Relaxed surfaces of GaAsO4 (Cmcm)

Miller indices refer to the conventional cell with roughly a = 5.3 Å, b = 8.0 Å, c = 6.2 Å. A slab's termination, or an adsorbate's site, needn't be the most stable one. Unless it was free, the lattice is the bulk crystal's, which may come from another functional.

A (112) slab (10 As, 10 Ga and 40 O atoms), relaxed in r2SCAN+rVV10:
60
Lattice="4.7752 0 0 -1.325 10.848 0 0 0 25.5442" pbc="T T F"
O 0.371 1.284 6.626
O 3.176 3.428 6.551
O 3.195 6.367 6.991
O -0.763 9.023 7.013
As -0.227 2.758 7.276
O 0.716 4.157 7.354
Ga 2.411 4.803 7.571
Ga -1.26 10.64 7.716
As -0.833 7.575 7.916
O 0.742 7.12 8.293
O 1.758 10.311 8.25
O 3.918 2.206 8.727
O 3.146 7.96 9.349
O 0.834 0.084 9.469
O 2.433 5.186 9.482
O 1.506 2.682 9.789
As 1.152 10.482 9.81
Ga 1.589 7.207 10.011
Ga -0.045 1.754 10.355
As 2.293 3.885 10.615
O 1.079 9.043 10.729
O 3.173 0.752 10.812
O 0.153 6.376 10.868
O 3.903 3.472 11.036
O 1.55 4.37 12.014
O 2.591 7.288 11.987
O 0.62 1.655 12.226
As -0.571 6.82 12.304
O 3.273 9.914 12.34
Ga 0 3.537 12.772
Ga 1.725 8.961 12.772
As 0.571 0.255 13.24
O 0.177 8.009 13.204
O -0.62 5.42 13.319
O 3.226 2.705 13.53
O 0.859 10.635 13.557
O 0.872 3.602 14.508
O 4.622 0.698 14.676
O 1.602 6.322 14.733
O 2.371 8.879 14.815
As 2.482 3.19 14.929
Ga 0.045 5.32 15.189
Ga 1.861 10.715 15.534
As 2.299 7.44 15.734
O 3.269 4.392 15.755
O 2.343 1.889 16.062
O -0.834 6.991 16.076
O 0.305 9.963 16.195
O 0.857 4.868 16.817
O 1.693 7.612 17.294
O 2.708 10.802 17.251
As -0.492 10.348 17.628
Ga -0.065 7.283 17.828
Ga 2.365 2.271 17.974
O 4.059 2.918 18.19
As 0.227 4.317 18.268
O -0.563 8.9 18.531
O 1.58 0.707 18.553
O -0.371 5.791 18.918
O 1.599 3.647 18.993

A (001) slab (8 As, 8 Ga and 32 O atoms), relaxed in r2SCAN+rVV10:
48
Lattice="4.7752 0 0 -1.325 8.9055 0 0 0 26.329" pbc="T T F"
O 1.252 0.4 6.637
O 2.713 6.68 6.745
Ga 3.238 8.381 7.208
O 1.873 2.914 7.685
O -0.074 4.979 7.706
O 3.582 0.824 7.921
As 1.949 1.262 7.94
As 3.419 5.942 8.146
O -0.768 7.459 8.761
Ga 1.032 4.039 8.896
O 2.36 5.258 9.228
O 1.261 0.994 9.434
O -0.188 3.348 9.996
O 1.883 7.906 10.262
Ga -1.237 8.748 10.311
As 4.121 2.852 11.546
O 4.263 1.147 11.595
O 2.502 3.257 11.615
O 1.021 5.667 11.636
As 1.222 7.319 11.707
O -0.387 7.934 11.743
O 0.142 3.4 12.89
Ga 1.711 4.413 12.922
O 1.957 7.875 13.087
O 3.218 5.483 13.242
Ga 0.015 0.04 13.407
O 1.583 1.053 13.439
O 0.787 5.425 14.586
As -0.822 6.039 14.622
O 3.998 1.195 14.714
O 2.237 3.306 14.734
O -0.621 7.691 14.693
As 2.379 1.6 14.783
Ga 1.637 4.611 16.018
O 3.293 5.452 16.067
O 1.914 1.105 16.333
O 0.464 3.458 16.895
O 2.815 8.1 17.101
Ga 0.693 0.414 17.433
O 1.168 5.899 17.568
As 1.756 7.416 18.183
As -0.224 3.19 18.389
O 2.918 3.629 18.408
O -0.148 1.539 18.644
O 0.474 8.379 18.623
Ga 1.937 4.978 19.121
O 2.462 6.678 19.584
O 0.473 4.053 19.692

A (112) slab (14 As, 14 Ga and 56 O atoms), relaxed in r2SCAN+rVV10 with the first 30 atoms held:
84
Lattice="4.7752 0 0 -1.325 10.848 0 0 0 30.6295" pbc="T T F"
O 3.278 9.911 12.274
As -0.546 6.8 12.389
Ga 0 3.537 12.772
Ga 1.725 8.961 12.772
As 0.546 0.275 13.155
O 0.172 8.012 13.27
O -0.619 5.387 13.372
O 3.223 2.74 13.489
O 0.853 10.668 13.471
O 4.603 0.679 14.598
O 0.872 3.599 14.616
O 2.344 8.881 14.715
O 1.553 6.255 14.817
As 2.504 3.144 14.932
Ga 0 5.306 15.315
Ga 1.725 10.73 15.315
As 2.271 7.467 15.698
O 3.223 4.357 15.813
O 2.431 1.731 15.915
O 3.903 7.013 16.014
O 0.172 9.933 16.032
O 1.553 7.871 17.141
O 2.598 10.792 17.158
O 0.619 5.225 17.257
O -0.172 2.6 17.359
As -0.546 10.337 17.475
Ga 3.05 1.65 17.857
Ga 0 7.074 17.857
As 0.546 3.812 18.24
O 1.497 0.701 18.355
O 3.174 3.455 6.538
O 0.364 1.294 6.618
O 3.197 6.383 7.017
O -0.748 9.027 7.041
As -0.232 2.774 7.256
O 0.716 4.169 7.346
Ga 2.405 4.821 7.58
Ga -1.256 10.65 7.718
As -0.831 7.584 7.953
O 0.738 7.116 8.337
O 1.765 10.311 8.259
O 3.907 2.225 8.704
O 3.143 7.971 9.381
O 0.842 0.104 9.466
O 2.419 5.209 9.5
O 1.505 2.713 9.775
As 1.156 10.487 9.817
Ga 1.599 7.197 10.053
Ga -0.051 1.786 10.32
As 2.288 3.902 10.625
O 1.077 9.054 10.748
O 3.176 0.778 10.798
O 0.169 6.386 10.936
O 3.904 3.497 11.022
O 1.549 4.363 12.038
O 2.61 7.274 12.039
O 0.627 1.688 12.183
O -0.627 8.923 18.446
O 2.165 3.338 18.59
O 3.226 6.249 18.591
O 0.871 7.115 19.607
O -0.169 4.225 19.694
O 1.599 9.833 19.831
O 3.699 1.557 19.881
As 2.487 6.71 20.004
Ga 0.051 8.826 20.31
Ga 3.176 3.415 20.577
As 3.619 0.124 20.812
O 3.271 7.898 20.854
O 2.356 5.402 21.13
O 1.632 2.641 21.248
O -0.842 10.508 21.163
O 0.869 8.387 21.925
O 4.037 3.495 22.293
O 3.01 0.3 22.371
As 0.831 3.028 22.677
Ga -0.069 10.809 22.912
Ga 2.37 5.791 23.049
O -0.716 6.443 23.283
As 0.232 7.837 23.374
O 0.748 1.585 23.589
O 1.579 4.228 23.612
O -0.364 9.318 24.011
O 1.602 7.156 24.092
